Relaxed structures from a DFT study of Ni on Ga's site in GaAs (F-43m)

They can include metastable forms and reference structures, such as a clean host or a free molecule. Learned potentials proposed many of the starting structures, and made any amorphous part.

A periodic cell (As108Ga107Ni, charge -1, net moment 2 μB), relaxed in HSE06:
216
Lattice="0 0 -17.0037 17.0042 0 0 0 -17.0043 0" pbc="T T T"
Ga 2.826 -14.184 -16.993
Ga 0.001 -11.337 -17
Ga 5.665 -11.338 -17.001
Ga 2.834 -8.497 -17.001
Ga 8.504 -8.499 -17.001
Ga 14.18 -8.493 -16.994
Ga 5.663 -5.668 -17.001
Ga 11.35 -5.659 -16.993
Ga 0.033 -5.634 -16.96
Ga 2.799 -2.866 -16.96
Ga 8.503 -2.835 -17
Ga 5.659 -0.01 -16.994
As 1.412 -15.606 -15.583
As 7.083 -15.591 -15.586
As 12.735 -15.569 -15.591
As 4.249 -12.757 -15.586
As 15.588 -12.756 -15.586
As 9.912 -12.746 -15.588
As 1.417 -9.918 -15.584
As 7.085 -9.919 -15.586
As 12.757 -9.917 -15.586
As 4.254 -7.088 -15.581
As 9.924 -7.082 -15.586
As 15.592 -7.073 -15.582
As 7.084 -4.251 -15.584
As 12.773 -4.246 -15.583
As 4.239 -1.422 -15.582
As 9.922 -1.418 -15.586
As 15.564 -1.393 -15.609
As 1.381 -4.216 -15.497
Ga 14.165 -16.999 -14.203
Ga 0 -14.185 -14.17
Ga 5.662 -14.179 -14.167
Ga 11.328 -14.162 -14.172
Ga 2.833 -11.338 -14.168
Ga 8.5 -11.334 -14.168
Ga 14.174 -11.337 -14.168
Ga 0.004 -8.492 -14.166
Ga 5.669 -8.503 -14.169
Ga 11.345 -8.495 -14.167
Ga 2.826 -5.66 -14.183
Ga 8.505 -5.667 -14.168
Ga 5.658 -2.838 -14.166
Ga 11.351 -2.833 -14.17
Ni 16.948 -2.778 -14.228
Ga 8.503 -0.003 -14.168
Ga 14.214 -5.633 -14.137
Ga 2.799 -0.043 -14.137
As 4.241 -15.599 -12.757
As 9.923 -15.59 -12.752
As 15.591 -15.606 -12.757
As 1.416 -12.759 -12.754
As 7.084 -12.758 -12.753
As 12.756 -12.757 -12.752
As 4.253 -9.922 -12.751
As 9.924 -9.918 -12.753
As 15.59 -9.918 -12.753
As 7.088 -7.087 -12.751
As 12.765 -7.075 -12.757
As 9.925 -4.25 -12.754
As 15.677 -4.214 -12.79
As 1.38 -1.507 -12.79
As 7.084 -1.419 -12.753
As 12.772 -1.42 -12.758
As 1.423 -7.083 -12.747
As 4.249 -4.257 -12.747
Ga 14.214 -2.866 -11.371
Ga 0.032 -0.043 -11.371
Ga 2.834 -14.179 -11.336
Ga 8.504 -14.175 -11.337
Ga 14.181 -14.184 -11.344
Ga 0.002 -11.338 -11.337
Ga 5.669 -11.34 -11.335
Ga 11.341 -11.338 -11.337
Ga 2.833 -8.502 -11.337
Ga 8.506 -8.503 -11.335
Ga 14.173 -8.497 -11.336
Ga 5.668 -5.666 -11.337
Ga 11.345 -5.668 -11.336
Ga 16.991 -5.658 -11.345
Ga 2.825 -2.82 -11.345
Ga 8.505 -2.836 -11.337
Ga 5.663 -0.003 -11.336
Ga 11.35 -0.011 -11.344
As 1.412 -15.599 -9.929
As 7.085 -15.589 -9.92
As 12.758 -15.591 -9.921
As 4.251 -12.757 -9.919
As 9.921 -12.754 -9.921
As 15.588 -12.757 -9.921
As 1.419 -9.922 -9.917
As 7.087 -9.92 -9.919
As 12.755 -9.919 -9.92
As 4.252 -7.086 -9.917
As 9.923 -7.084 -9.919
As 15.593 -7.088 -9.916
As 1.423 -4.257 -9.921
As 7.088 -4.253 -9.917
As 12.765 -4.246 -9.93
As 4.254 -1.422 -9.916
As 9.923 -1.418 -9.921
As 15.592 -1.422 -9.93
Ga 0.003 -14.179 -8.508
Ga 5.668 -14.173 -8.502
Ga 11.34 -14.174 -8.507
Ga 2.834 -11.34 -8.501
Ga 8.504 -11.338 -8.502
Ga 14.173 -11.337 -8.505
Ga 0.001 -8.502 -8.501
Ga 5.668 -8.502 -8.502
Ga 11.339 -8.502 -8.502
Ga 2.833 -5.666 -8.502
Ga 8.506 -5.668 -8.501
Ga 14.173 -5.668 -8.507
Ga 0.004 -2.837 -8.512
Ga 5.669 -2.835 -8.501
Ga 11.345 -2.837 -8.509
Ga 2.834 -0.003 -8.507
Ga 8.504 -0.003 -8.505
Ga 14.18 -0.01 -8.511
As 4.25 -15.589 -7.085
As 9.919 -15.587 -7.088
As 15.588 -15.591 -7.087
As 1.417 -12.758 -7.086
As 7.085 -12.754 -7.085
As 12.753 -12.753 -7.088
As 4.251 -9.92 -7.084
As 9.92 -9.919 -7.085
As 15.588 -9.919 -7.085
As 1.419 -7.087 -7.082
As 7.086 -7.085 -7.084
As 12.755 -7.084 -7.085
As 4.253 -4.253 -7.082
As 9.924 -4.25 -7.086
As 15.59 -4.251 -7.086
As 1.417 -1.419 -7.086
As 7.085 -1.418 -7.085
As 12.757 -1.418 -7.087
Ga 2.833 -14.175 -5.666
Ga 8.502 -14.172 -5.668
Ga 14.172 -14.171 -5.672
Ga 0.001 -11.334 -5.67
Ga 5.668 -11.338 -5.666
Ga 11.338 -11.336 -5.668
Ga 2.834 -8.503 -5.664
Ga 8.504 -8.502 -5.666
Ga 14.173 -8.499 -5.666
Ga 0.002 -5.666 -5.665
Ga 5.669 -5.668 -5.664
Ga 11.341 -5.667 -5.666
Ga 2.833 -2.836 -5.665
Ga 8.5 -2.835 -5.67
Ga 14.174 -2.835 -5.667
Ga 0.001 -0.003 -5.667
Ga 5.665 -0.003 -5.666
Ga 11.337 -0.001 -5.672
As 7.082 -15.587 -4.251
As 12.751 -15.585 -4.257
As 9.918 -12.752 -4.252
As 15.586 -12.746 -4.258
As 7.085 -9.919 -4.25
As 12.753 -9.916 -4.251
As 9.912 -1.415 -4.258
As 1.417 -15.59 -4.247
As 4.249 -12.755 -4.25
As 1.417 -9.919 -4.247
As 4.251 -7.085 -4.247
As 9.921 -7.083 -4.25
As 15.588 -7.082 -4.247
As 7.085 -4.25 -4.246
As 12.757 -4.251 -4.247
As 1.416 -4.25 -4.245
As 4.248 -1.418 -4.246
As 15.588 -1.418 -4.248
Ga 14.167 -17.001 -2.836
Ga 5.663 -14.174 -2.83
Ga 11.336 -14.17 -2.834
Ga 17.002 -14.162 -2.842
Ga 2.833 -11.338 -2.829
Ga 8.502 -11.336 -2.832
Ga 14.172 -11.332 -2.833
Ga 0.003 -8.496 -2.825
Ga 5.668 -8.502 -2.831
Ga 11.34 -8.497 -2.83
Ga 2.834 -5.668 -2.825
Ga 8.504 -5.667 -2.829
Ga 14.182 -5.659 -2.82
Ga 0 -2.833 -2.819
Ga 5.662 -2.837 -2.825
Ga 11.328 -2.831 -2.842
Ga 2.826 -0.011 -2.82
Ga 8.498 -0.001 -2.833
As 4.248 -15.591 -1.413
As 9.913 -15.585 -1.42
As 15.583 -15.57 -1.434
As 1.417 -12.757 -1.414
As 7.082 -12.753 -1.417
As 12.751 -12.747 -1.42
As 4.25 -9.919 -1.415
As 9.919 -9.916 -1.417
As 15.588 -9.917 -1.414
As 1.413 -7.075 -1.405
As 7.085 -7.084 -1.415
As 12.758 -7.082 -1.413
As 9.923 -4.251 -1.414
As 4.241 -4.246 -1.405
As 15.591 -4.246 -1.397
As 1.412 -1.421 -1.397
As 7.083 -1.418 -1.413
As 12.736 -1.412 -1.434
Ga 11.334 -17.001 -0.003
Ga 16.971 -17 -0.004
Ga 8.498 -14.171 0.002
Ga 14.167 -14.168 -0.003
Ga 11.337 -11.332 0.002
Ga 14.166 -2.8 -0.004

A periodic cell (As108Ga107Ni, charge -2, net moment 1 μB), relaxed in HSE06:
216
Lattice="0 0 -17.0037 17.0042 0 0 0 -17.0043 0" pbc="T T T"
Ga 2.785 -14.222 -16.956
Ga 5.661 -11.344 -17
Ga 11.34 -5.665 -16.997
Ga 11.36 0.001 -17.001
Ga 14.211 -2.792 -16.939
As 1.325 -15.678 -15.679
As 7.079 -15.589 -15.589
As 12.777 -15.59 -15.587
As 4.242 -12.762 -15.596
As 9.922 -12.755 -15.586
As 15.588 -12.775 -15.59
As 1.414 -9.924 -15.59
As 7.083 -9.921 -15.588
As 12.756 -9.921 -15.586
As 4.248 -7.081 -15.588
As 9.917 -7.087 -15.586
As 15.589 -7.078 -15.588
As 12.753 -4.25 -15.587
As 1.413 -4.223 -15.591
As 7.082 -4.248 -15.587
As 4.228 -1.414 -15.592
As 9.924 -1.415 -15.588
As 15.64 -1.356 -15.608
Ga 2.784 -16.953 -14.22
Ga 0.048 -14.222 -14.219
Ga 5.658 -14.171 -14.171
Ga 11.352 -14.184 -14.183
Ga 14.184 -11.351 -14.182
Ga 2.833 -11.347 -14.172
Ga 8.502 -11.34 -14.172
Ga 0 -8.502 -14.174
Ga 5.662 -8.502 -14.173
Ga 11.339 -8.505 -14.171
Ga 8.499 -5.666 -14.172
Ga 14.169 -5.663 -14.165
Ga 2.819 -5.65 -14.185
Ga 5.652 -2.819 -14.184
Ga 11.34 -2.836 -14.165
Ga 16.951 -2.808 -14.192
Ga 14.19 -0.053 -14.187
Ga 8.502 0.001 -14.174
As 4.242 -15.594 -12.762
As 9.921 -15.587 -12.755
As 15.586 -15.59 -12.773
As 1.408 -12.762 -12.762
As 7.083 -12.755 -12.755
As 12.757 -12.757 -12.756
As 4.248 -9.921 -12.756
As 9.918 -9.921 -12.754
As 15.587 -9.921 -12.755
As 1.416 -7.081 -12.756
As 7.082 -7.085 -12.755
As 12.752 -7.088 -12.751
As 9.915 -4.252 -12.752
As 4.246 -4.245 -12.758
As 1.412 -1.414 -12.776
As 7.081 -1.416 -12.756
As 15.588 -4.259 -12.742
As 12.741 -1.417 -12.739
Ga 2.82 -2.819 -11.352
Ga -0.001 -0.001 -11.358
Ga 5.661 -16.999 -11.344
Ga 2.833 -14.171 -11.347
Ga 8.502 -14.172 -11.34
Ga 14.184 -14.183 -11.349
Ga 0.004 -11.344 -11.343
Ga 5.666 -11.338 -11.338
Ga 11.34 -11.342 -11.341
Ga 2.831 -8.502 -11.342
Ga 8.501 -8.502 -11.338
Ga 14.172 -8.504 -11.337
Ga 5.661 -5.663 -11.343
Ga 11.337 -5.667 -11.335
Ga 16.998 -5.67 -11.333
Ga 8.499 -2.831 -11.338
Ga 14.167 -2.837 -11.337
Ga 11.332 -0.004 -11.33
As 1.415 -15.589 -9.925
As 7.083 -15.587 -9.921
As 12.755 -15.586 -9.92
As 4.249 -12.755 -9.921
As 9.919 -12.754 -9.921
As 15.587 -12.755 -9.921
As 1.416 -9.921 -9.922
As 7.084 -9.92 -9.92
As 12.753 -9.921 -9.92
As 4.249 -7.085 -9.923
As 9.918 -7.086 -9.918
As 15.586 -7.088 -9.914
As 7.083 -4.251 -9.921
As 12.752 -4.252 -9.913
As 1.417 -4.248 -9.922
As 4.248 -1.416 -9.923
As 9.915 -1.418 -9.913
As 15.588 -1.415 -9.922
Ga 8.501 -17.002 -8.503
Ga 0.001 -14.174 -8.501
Ga 5.664 -14.172 -8.502
Ga 11.339 -14.171 -8.503
Ga 2.832 -11.34 -8.502
Ga 8.502 -11.338 -8.502
Ga 14.173 -11.338 -8.503
Ga 0 -8.504 -8.503
Ga 5.666 -8.502 -8.503
Ga 11.339 -8.502 -8.501
Ga 2.832 -5.666 -8.505
Ga 8.503 -5.666 -8.502
Ga 14.173 -5.664 -8.496
Ga 0.001 -2.83 -8.501
Ga 5.666 -2.831 -8.505
Ga 11.341 -2.831 -8.496
Ga 2.83 0.001 -8.502
Ga 14.175 0.001 -8.5
As 4.249 -15.587 -7.083
As 9.918 -15.586 -7.087
As 15.59 -15.588 -7.079
As 1.418 -12.755 -7.082
As 7.083 -12.754 -7.085
As 12.753 -12.752 -7.086
As 4.25 -9.921 -7.086
As 9.919 -9.919 -7.085
As 15.587 -9.914 -7.087
As 1.418 -7.087 -7.087
As 7.086 -7.086 -7.086
As 12.754 -7.083 -7.082
As 4.253 -4.252 -7.089
As 9.922 -4.251 -7.082
As 15.588 -4.246 -7.079
As 1.416 -1.415 -7.08
As 7.091 -1.418 -7.089
As 12.758 -1.416 -7.078
Ga 11.34 -16.997 -5.664
Ga 2.821 -14.184 -5.652
Ga 8.501 -14.171 -5.665
Ga 14.171 -14.167 -5.661
Ga 5.663 -11.342 -5.664
Ga 11.338 -11.336 -5.666
Ga 17 -11.333 -5.67
Ga 2.833 -8.505 -5.666
Ga 8.503 -8.502 -5.666
Ga 14.174 -8.497 -5.662
Ga 0.007 -5.665 -5.665
Ga 5.669 -5.667 -5.667
Ga 11.344 -5.661 -5.66
Ga 2.839 -2.836 -5.664
Ga 8.508 -2.831 -5.664
Ga 5.674 -0.004 -5.672
Ga 14.189 -2.816 -5.646
Ga 0.003 0.001 -5.645
As 12.754 -15.588 -4.25
As 9.918 -12.752 -4.251
As 15.591 -12.744 -4.258
As 7.084 -9.921 -4.252
As 12.754 -9.915 -4.25
As 4.253 -7.088 -4.253
As 9.923 -7.083 -4.25
As 1.417 -4.25 -4.251
As 7.091 -4.252 -4.252
As 4.265 -1.417 -4.264
As 1.417 -15.59 -4.228
As 7.084 -15.586 -4.249
As 4.248 -12.757 -4.247
As 1.418 -9.921 -4.249
As 15.589 -7.078 -4.245
As 12.76 -4.244 -4.244
As 9.926 -1.416 -4.246
As 15.596 -1.409 -4.221
Ga 14.211 -16.943 -2.794
Ga 5.655 -14.183 -2.82
Ga 11.343 -14.167 -2.834
Ga 16.955 -14.195 -2.809
Ga 2.822 -11.351 -2.82
Ga 8.501 -11.338 -2.832
Ga 14.17 -11.341 -2.835
Ga 0.002 -8.501 -2.829
Ga 5.667 -8.504 -2.832
Ga 11.342 -8.497 -2.83
Ga 2.839 -5.663 -2.835
Ga 8.508 -5.664 -2.831
Ga 14.189 -5.645 -2.815
Ga 0.065 -2.792 -2.793
Ga 5.667 -2.837 -2.837
Ga 11.359 -2.816 -2.816
Ga 2.817 -0.053 -2.814
Ga 8.504 0.001 -2.829
As 4.231 -15.59 -1.418
As 9.925 -15.588 -1.414
As 15.643 -15.613 -1.361
As 1.414 -12.775 -1.416
As 7.083 -12.755 -1.417
As 12.746 -12.744 -1.414
As 4.249 -9.921 -1.417
As 9.917 -9.914 -1.418
As 15.589 -9.923 -1.415
As 1.416 -7.078 -1.415
As 7.09 -7.088 -1.419
As 12.759 -7.078 -1.416
As 4.262 -4.259 -1.417
As 9.925 -4.246 -1.416
As 15.596 -4.218 -1.409
As 1.396 -1.356 -1.364
As 7.082 -1.415 -1.416
As 12.783 -1.409 -1.409
Ga 2.812 -2.808 -0.053
Ni 16.95 -0.054 -0.054
Ga 8.503 -14.174 0.001
Ga 14.195 -14.195 -0.049
Ga 0 -11.36 -0.001
Ga 11.335 -11.333 -0.005
Ga 2.83 -8.502 0
Ga 8.501 -8.504 0
Ga 14.175 -8.501 0.001
Ga 5.671 -5.67 -0.006
Ga 0.002 -5.644 0.002
Ga 8.503 -2.83 0.001
Ga 5.646 -0.001 -0.002
